Relaxed structures: InP/Hg0.125Mg0.875S0.6875Te0.3125 on InP(110)

Each layer is strained to the substrate's lattice, and an alloy is one quasirandom cell.

Bulk Hg0.125Mg0.875S0.6875Te0.3125, strained in its (110) plane (2 Hg, 14 Mg, 11 S and 5 Te atoms), relaxed in r2SCAN+rVV10:
32
Lattice="8.3226 0 0 0 11.77 0 0 0 8.4152" pbc="T T T"
Mg 4.336 5.857 0.852
Hg 0.055 0.165 1.039
Mg 3.924 0.366 1.039
Te 2.125 4.228 1.045
S 6.192 4.21 1.013
S 2.178 10.433 1.002
Mg 8.14 5.681 1.073
Te 6.081 10.439 1.1
Mg 2.137 9.173 3.14
S 4.154 1.481 3.226
Mg 6.197 2.895 3.17
Te 4.15 7.31 3.181
Te 0.055 7.364 3.2
S 8.295 1.53 3.296
Mg 2.083 2.776 3.358
Mg 6.244 8.997 3.436
Mg 0 5.517 5.23
Mg -0.001 0.03 5.281
Mg 4.164 0.078 5.26
S 2.119 4.274 5.272
S 6.198 4.253 5.278
S 2.115 10.459 5.276
S 6.222 10.529 5.282
Mg 4.156 5.686 5.397
S 8.316 1.519 7.228
Mg 2.08 2.77 7.169
S 4.162 1.488 7.28
Mg 6.24 2.842 7.332
Te 0.144 7.296 7.313
S 4.081 7.283 7.283
Hg 6.188 8.811 7.257
Mg 2.31 9.04 7.337

A superlattice of the two layers (4 Hg, 32 In, 28 Mg, 32 P, 22 S and 10 Te atoms), relaxed in r2SCAN:
128
Lattice="8.3226 0 0 0 11.77 0 0 0 33.4758" pbc="T T T"
P 6.224 4.372 0.903
P 2.102 10.303 0.863
In 0.046 0.001 1.036
P 2.091 4.367 0.957
In 4.154 5.842 1.046
In 4.102 0.054 1.085
P 6.213 10.431 1.065
In 8.32 5.773 1.164
In 6.235 3.017 3.048
P 4.156 7.416 3.044
In 2.081 8.905 3.008
P 0.004 1.539 3.064
P 4.153 1.55 3.12
In 2.082 3.022 3.091
P 0.002 7.418 3.096
In 6.238 8.881 3.087
In 0.002 0.055 5.145
P 6.245 4.476 5.15
In 4.162 5.953 5.146
P 2.077 10.338 5.135
In 4.157 0.041 5.175
P 2.075 4.492 5.165
In 8.319 5.964 5.19
P 6.244 10.351 5.167
P 0.001 1.532 7.225
P 4.161 1.529 7.245
In 2.082 3.002 7.225
In 6.241 3.006 7.239
P 4.163 7.417 7.234
In 2.082 8.893 7.247
In 6.241 8.89 7.248
P 8.322 7.424 7.267
In 0.004 0.072 9.317
In 4.161 0.072 9.339
P 2.084 4.471 9.301
P 6.243 4.463 9.339
In 0.002 5.937 9.335
In 4.163 5.943 9.317
P 2.083 10.365 9.34
P 6.243 10.376 9.31
P 0.004 1.526 11.413
P 4.163 1.524 11.434
In 2.086 2.998 11.37
In 6.243 3.005 11.441
P 0.002 7.423 11.4
P 4.166 7.429 11.388
In 2.083 8.898 11.438
In 6.246 8.893 11.371
P 2.092 4.524 13.403
In 0.006 0.027 13.488
In 4.166 0.052 13.528
P 6.241 4.507 13.522
In 0.009 5.986 13.502
In 4.163 5.997 13.494
P 6.241 10.353 13.452
P 2.091 10.333 13.566
In 2.143 2.938 15.352
In 6.243 8.786 15.439
P 0.021 1.583 15.498
In 6.199 2.935 15.527
P 4.155 1.463 15.633
P 0 7.372 15.619
P 4.176 7.351 15.639
In 2.096 8.816 15.641
Hg 0.074 0.298 17.592
Mg 4.363 5.845 17.64
Mg 8.112 5.825 17.566
Mg 3.947 0.164 17.785
S 6.235 4.247 17.769
Te 2.079 4.322 17.773
S 2.102 10.328 17.766
Te 6.19 10.349 17.784
S 4.155 1.416 19.905
Mg 6.218 2.816 19.874
Te 0.029 7.271 19.867
Mg 2.079 9.094 19.895
S 8.301 1.464 19.993
Mg 2.079 2.708 20.022
Te 4.131 7.284 19.965
Mg 6.252 8.937 20.142
Mg 4.167 0.025 21.949
Mg 8.315 5.422 21.89
S 2.117 4.192 21.952
S 6.181 4.188 21.964
S 2.11 10.416 21.99
S 6.225 10.481 21.975
Mg 0 11.755 21.973
Mg 4.138 5.613 22.129
S 8.303 1.474 23.921
Mg 2.078 2.703 23.861
Hg 6.194 8.751 23.948
S 4.164 1.43 23.971
Mg 6.227 2.798 24.012
Te 0.143 7.22 23.964
S 4.084 7.217 24.008
Mg 2.31 8.959 24.012
Mg 4.329 5.808 25.997
Hg 0.052 0.107 26.132
Mg 3.947 0.284 26.128
S 6.18 4.163 26.098
Mg 8.125 5.621 26.148
S 2.182 10.375 26.064
Te 2.117 4.177 26.154
Te 6.096 10.355 26.231
Mg 6.208 2.821 28.218
Mg 2.118 9.117 28.176
S 4.163 1.431 28.299
Te 0.048 7.292 28.29
Te 4.137 7.259 28.327
S 8.311 1.495 28.384
Mg 2.103 2.731 28.474
Mg 6.243 8.934 28.592
Mg 4.177 0.037 30.327
S 6.198 4.167 30.303
Mg 8.321 5.406 30.293
S 2.116 10.438 30.266
Mg 0.007 0 30.35
S 2.121 4.181 30.43
S 6.233 10.502 30.405
Mg 4.162 5.592 30.513
Mg 2.302 8.914 32.22
Te 0.061 7.292 32.29
S 0.006 1.444 32.375
S 4.157 1.448 32.382
Mg 6.244 2.815 32.37
S 4.12 7.245 32.355
Mg 2.08 2.814 32.45
Hg 6.152 8.943 32.589
